Relaxed structures: Rh(111) on Ga2O3(010) (β-gallia structure)

The metal film is strained to fit the substrate, and the learned potential PET-MAD placed it. DFT then relaxed the substrate's upper half and the film's two nearest planes, with the rest of the film rigid.

The substrate's slab alone (48 Ga and 72 O atoms), relaxed in r2SCAN+rVV10:
120
Lattice="2.7359 -11.2608 0 10.8343 5.6304 0 0 0 27.2341" pbc="T T F"
O 1.766 -7.044 5.524
O 5.247 -6.209 5.501
O 9.691 -5.056 5.5
O 13.173 -4.218 5.524
O 0.398 -1.414 5.524
O 3.88 -0.578 5.501
O 8.323 0.575 5.5
O 11.805 1.412 5.524
O 6.191 -8.68 5.566
O 4.823 -3.049 5.566
O 8.747 -2.587 5.566
O 7.379 3.044 5.566
Ga 9.238 -6.752 5.843
Ga 3.448 -6.577 5.85
Ga 11.491 -4.686 5.85
Ga 5.703 -4.513 5.842
Ga 7.87 -1.121 5.843
Ga 2.08 -0.947 5.85
Ga 10.123 0.945 5.85
Ga 4.335 1.117 5.842
Ga 3.334 -9.616 7.02
Ga 1.966 -3.985 7.02
Ga 11.605 -1.646 7.02
Ga 10.237 3.984 7.02
Ga 6.022 -7.596 7.067
O 7.877 -6.928 7.073
O 7.062 -4.335 7.074
Ga 8.917 -3.667 7.068
Ga 4.654 -1.966 7.067
O 6.509 -1.298 7.073
O 5.694 1.295 7.074
Ga 7.549 1.963 7.068
O 4.016 -7.862 7.177
O 11.614 -6.031 7.186
O 3.324 -5.231 7.186
O 10.923 -3.4 7.177
O 2.648 -2.232 7.177
O 10.246 -0.401 7.186
O 1.956 0.399 7.186
O 9.555 2.23 7.177
O 2.425 -9.801 8.649
O 6.211 -8.763 8.649
Ga 8.857 -6.78 8.649
Ga 3.52 -6.505 8.649
O 5.509 -6.252 8.649
O 9.429 -5.008 8.649
Ga 11.418 -4.756 8.649
Ga 6.082 -4.481 8.649
O 1.057 -4.171 8.649
O 4.843 -3.133 8.649
O 8.727 -2.498 8.649
O 12.513 -1.46 8.649
Ga 7.489 -1.15 8.649
Ga 2.152 -0.875 8.649
O 4.141 -0.622 8.649
O 8.061 0.622 8.649
Ga 10.05 0.875 8.649
Ga 4.714 1.15 8.649
O 7.359 3.133 8.649
O 11.145 4.171 8.649
Ga 3.424 -9.602 10.142
Ga 5.997 -7.569 10.109
Ga 2.056 -3.972 10.142
Ga 8.941 -3.692 10.11
Ga 4.629 -1.939 10.109
Ga 11.516 -1.661 10.142
Ga 7.573 1.939 10.11
Ga 10.148 3.969 10.142
O 4.009 -7.829 10.19
O 7.834 -6.991 10.161
O 11.693 -5.901 10.191
O 3.244 -5.361 10.191
O 7.104 -4.271 10.161
O 10.928 -3.433 10.19
O 2.641 -2.199 10.19
O 6.466 -1.361 10.161
O 10.325 -0.27 10.191
O 1.877 0.269 10.191
O 5.736 1.36 10.161
O 9.56 2.198 10.19
O 6.197 -8.842 11.593
O 5.505 -6.208 11.609
O 9.433 -5.055 11.61
O 4.829 -3.212 11.593
O 8.741 -2.42 11.594
O 4.137 -0.577 11.609
O 8.065 0.575 11.61
O 7.373 3.21 11.594
O 2.464 -9.735 11.739
O 1.096 -4.104 11.739
O 12.473 -1.528 11.741
O 11.105 4.102 11.741
Ga 8.757 -6.803 11.786
Ga 3.494 -6.507 11.776
Ga 11.443 -4.757 11.776
Ga 6.18 -4.46 11.786
Ga 7.389 -1.172 11.786
Ga 2.127 -0.876 11.776
Ga 10.075 0.873 11.776
Ga 4.812 1.171 11.786
Ga 6.079 -7.494 12.923
Ga 8.858 -3.769 12.923
Ga 4.711 -1.863 12.923
Ga 7.49 1.861 12.923
Ga 3.832 -9.562 12.951
Ga 2.465 -3.932 12.951
Ga 11.103 -1.701 12.951
Ga 9.735 3.93 12.951
O 4.277 -7.859 13.281
O 7.757 -7.034 13.276
O 11.595 -5.872 13.257
O 3.343 -5.391 13.257
O 7.18 -4.227 13.276
O 10.659 -3.404 13.282
O 2.91 -2.229 13.281
O 6.389 -1.404 13.276
O 10.228 -0.242 13.257
O 1.975 0.24 13.257
O 5.812 1.404 13.276
O 9.291 2.227 13.282

The strained film alone (84 Rh atoms), relaxed in r2SCAN+rVV10:
84
Lattice="2.7359 -11.2608 0 10.8343 5.6304 0 0 0 27.2341" pbc="T T F"
Rh 4.539 -9.239 15.709
Rh 2.856 -7.094 15.709
Rh 5.696 -6.826 15.709
Rh 8.536 -6.558 15.709
Rh 11.377 -6.29 15.709
Rh 4.013 -4.681 15.709
Rh 6.853 -4.413 15.709
Rh 9.693 -4.145 15.709
Rh 12.534 -3.877 15.709
Rh 2.33 -2.536 15.709
Rh 5.17 -2.268 15.709
Rh 8.01 -2 15.709
Rh 10.85 -1.732 15.709
Rh 0.647 -0.392 15.709
Rh 3.487 -0.123 15.709
Rh 6.327 0.145 15.709
Rh 9.167 0.413 15.709
Rh 12.007 0.681 15.709
Rh 4.644 2.29 15.709
Rh 7.484 2.558 15.709
Rh 10.324 2.826 15.709
Rh 3.057 -8.667 17.828
Rh 5.898 -8.399 17.828
Rh 8.738 -8.131 17.828
Rh 4.214 -6.254 17.828
Rh 7.054 -5.986 17.828
Rh 9.895 -5.718 17.828
Rh 12.735 -5.449 17.828
Rh 2.531 -4.109 17.828
Rh 5.371 -3.841 17.828
Rh 8.211 -3.573 17.828
Rh 11.052 -3.305 17.828
Rh 0.848 -1.964 17.828
Rh 3.688 -1.696 17.828
Rh 6.528 -1.428 17.828
Rh 9.368 -1.16 17.828
Rh 12.208 -0.892 17.828
Rh 2.005 0.449 17.828
Rh 4.845 0.717 17.828
Rh 7.685 0.985 17.828
Rh 10.525 1.253 17.828
Rh 8.842 3.398 17.828
Rh 3.252 -10.231 19.928
Rh 4.409 -7.818 19.928
Rh 7.249 -7.55 19.928
Rh 10.09 -7.282 19.928
Rh 2.726 -5.673 19.928
Rh 5.566 -5.405 19.928
Rh 8.406 -5.137 19.928
Rh 11.246 -4.869 19.928
Rh 1.043 -3.528 19.928
Rh 3.883 -3.26 19.928
Rh 6.723 -2.992 19.928
Rh 9.563 -2.724 19.928
Rh 12.403 -2.456 19.928
Rh 2.2 -1.115 19.928
Rh 5.04 -0.847 19.928
Rh 7.88 -0.579 19.928
Rh 10.72 -0.311 19.928
Rh 3.357 1.298 19.928
Rh 6.197 1.566 19.928
Rh 9.037 1.834 19.928
Rh 10.194 4.247 19.928
Rh 4.585 -9.337 22.115
Rh 2.902 -7.192 22.115
Rh 5.742 -6.924 22.115
Rh 8.582 -6.656 22.115
Rh 11.422 -6.388 22.115
Rh 4.058 -4.779 22.115
Rh 6.899 -4.511 22.115
Rh 9.739 -4.243 22.115
Rh 12.579 -3.975 22.115
Rh 2.375 -2.635 22.115
Rh 5.215 -2.366 22.115
Rh 8.056 -2.098 22.115
Rh 10.896 -1.83 22.115
Rh 0.692 -0.49 22.115
Rh 3.532 -0.222 22.115
Rh 6.372 0.047 22.115
Rh 9.212 0.315 22.115
Rh 12.053 0.583 22.115
Rh 4.689 2.191 22.115
Rh 7.529 2.46 22.115
Rh 10.369 2.728 22.115
